Relaxed structures from a DFT study of Ir(CH2CHCH2)(CO)3 adsorbed on Ir(111)

They can include metastable forms and reference structures, such as a clean host or a free molecule. Learned potentials proposed many of the starting structures, and made any amorphous part.

A slab (C6H5Ir151O3), relaxed in rev-vdW-DF2 with the first 100 atoms held:
165
Lattice="13.643 0 0 -6.8215 11.8152 0 0 0 30" pbc="T T F"
Ir 1.364 0.788 6
Ir 4.093 0.788 6
Ir 6.821 0.788 6
Ir 9.55 0.788 6
Ir 12.279 0.788 6
Ir 0 3.151 6
Ir 2.729 3.151 6
Ir 5.457 3.151 6
Ir 8.186 3.151 6
Ir 10.914 3.151 6
Ir -1.364 5.514 6
Ir 1.364 5.514 6
Ir 4.093 5.514 6
Ir 6.822 5.514 6
Ir 9.55 5.514 6
Ir -2.729 7.877 6
Ir 0 7.877 6
Ir 2.729 7.877 6
Ir 5.457 7.877 6
Ir 8.186 7.877 6
Ir -4.093 10.24 6
Ir -1.364 10.24 6
Ir 1.364 10.24 6
Ir 4.093 10.24 6
Ir 6.822 10.24 6
Ir 0 0 8.228
Ir 2.729 0 8.228
Ir 5.457 0 8.228
Ir 8.186 0 8.228
Ir 10.914 0 8.228
Ir -1.364 2.363 8.228
Ir 1.364 2.363 8.228
Ir 4.093 2.363 8.228
Ir 6.822 2.363 8.228
Ir 9.55 2.363 8.228
Ir -2.729 4.726 8.228
Ir 0 4.726 8.228
Ir 2.729 4.726 8.228
Ir 5.457 4.726 8.228
Ir 8.186 4.726 8.228
Ir -4.093 7.089 8.228
Ir -1.364 7.089 8.228
Ir 1.364 7.089 8.228
Ir 4.093 7.089 8.228
Ir 6.821 7.089 8.228
Ir -5.457 9.452 8.228
Ir -2.729 9.452 8.228
Ir 0 9.452 8.228
Ir 2.729 9.452 8.228
Ir 5.457 9.452 8.228
Ir 0 1.575 10.456
Ir 2.729 1.575 10.456
Ir 5.457 1.575 10.456
Ir 8.186 1.575 10.456
Ir 10.914 1.575 10.456
Ir -1.364 3.938 10.456
Ir 1.364 3.938 10.456
Ir 4.093 3.938 10.456
Ir 6.822 3.938 10.456
Ir 9.55 3.938 10.456
Ir -2.729 6.301 10.456
Ir 0 6.301 10.456
Ir 2.729 6.301 10.456
Ir 5.457 6.301 10.456
Ir 8.186 6.301 10.456
Ir -4.093 8.665 10.456
Ir -1.364 8.665 10.456
Ir 1.364 8.665 10.456
Ir 4.093 8.665 10.456
Ir 6.821 8.665 10.456
Ir -5.457 11.027 10.456
Ir -2.729 11.027 10.456
Ir 0 11.027 10.456
Ir 2.729 11.027 10.456
Ir 5.457 11.027 10.456
Ir 1.364 0.788 12.684
Ir 4.093 0.788 12.684
Ir 6.821 0.788 12.684
Ir 9.55 0.788 12.684
Ir 12.279 0.788 12.684
Ir 0 3.151 12.684
Ir 2.729 3.151 12.684
Ir 5.457 3.151 12.684
Ir 8.186 3.151 12.684
Ir 10.914 3.151 12.684
Ir -1.364 5.514 12.684
Ir 1.364 5.514 12.684
Ir 4.093 5.514 12.684
Ir 6.822 5.514 12.684
Ir 9.55 5.514 12.684
Ir -2.729 7.877 12.684
Ir 0 7.877 12.684
Ir 2.729 7.877 12.684
Ir 5.457 7.877 12.684
Ir 8.186 7.877 12.684
Ir -4.093 10.24 12.684
Ir -1.364 10.24 12.684
Ir 1.364 10.24 12.684
Ir 4.093 10.24 12.684
Ir 6.822 10.24 12.684
Ir 8.186 0.002 14.897
Ir 10.917 0 14.893
Ir 1.364 2.362 14.901
Ir 4.092 2.361 14.895
Ir 6.823 2.364 14.897
Ir 9.549 2.37 14.905
Ir 12.276 2.363 14.895
Ir -2.725 4.731 14.904
Ir -0.009 4.735 14.905
Ir 2.725 4.728 14.899
Ir 5.462 4.729 14.897
Ir 8.185 4.737 14.913
Ir -4.085 7.094 14.901
Ir -1.369 7.093 14.899
Ir 1.354 7.094 14.899
Ir 4.097 7.089 14.903
Ir 6.847 7.078 14.929
Ir -5.436 9.437 14.935
Ir -2.743 9.435 14.926
Ir 0.004 9.444 14.894
Ir 5.465 9.448 14.902
Ir 2.73 9.454 14.894
Ir -6.817 11.809 14.901
Ir -4.091 11.808 14.899
Ir -1.365 11.808 14.898
Ir -0.003 1.576 17.082
Ir 2.724 1.587 17.082
Ir 5.451 1.581 17.082
Ir 8.18 1.571 17.083
Ir 10.909 1.569 17.086
Ir -1.368 3.892 17.076
Ir 1.36 3.943 17.082
Ir 4.087 3.933 17.08
Ir 6.798 3.911 17.078
Ir 9.55 3.906 17.084
Ir -2.756 6.254 17.116
Ir 2.709 6.301 17.082
Ir 5.409 6.295 17.076
Ir -1.341 8.739 17.122
Ir 1.402 8.691 17.076
Ir 4.088 8.672 17.083
Ir 6.778 8.693 17.078
Ir 0.005 11.036 17.086
Ir 2.729 11.035 17.082
Ir 5.445 11.035 17.081
Ir -5.471 11.061 17.08
Ir -2.721 11.057 17.082
Ir 0.032 6.285 17.174
Ir 8.119 6.288 17.239
Ir -4.126 8.729 17.38
C -1.345 7.115 18.429
C 7.771 6.449 19.216
C -4.173 9.011 19.308
Ir -3.946 6.842 19.443
O -1.595 7.201 19.641
O 6.832 6.311 19.937
O -4.266 9.816 20.162
H 10.566 4.279 20.331
C 9.803 4.999 20.637
H 8.786 4.605 20.701
C -3.439 6.104 21.444
C 9.319 7.181 21.645
H -2.378 6.239 21.665
H 8.241 7.023 21.711
H -3.941 8.105 22.076
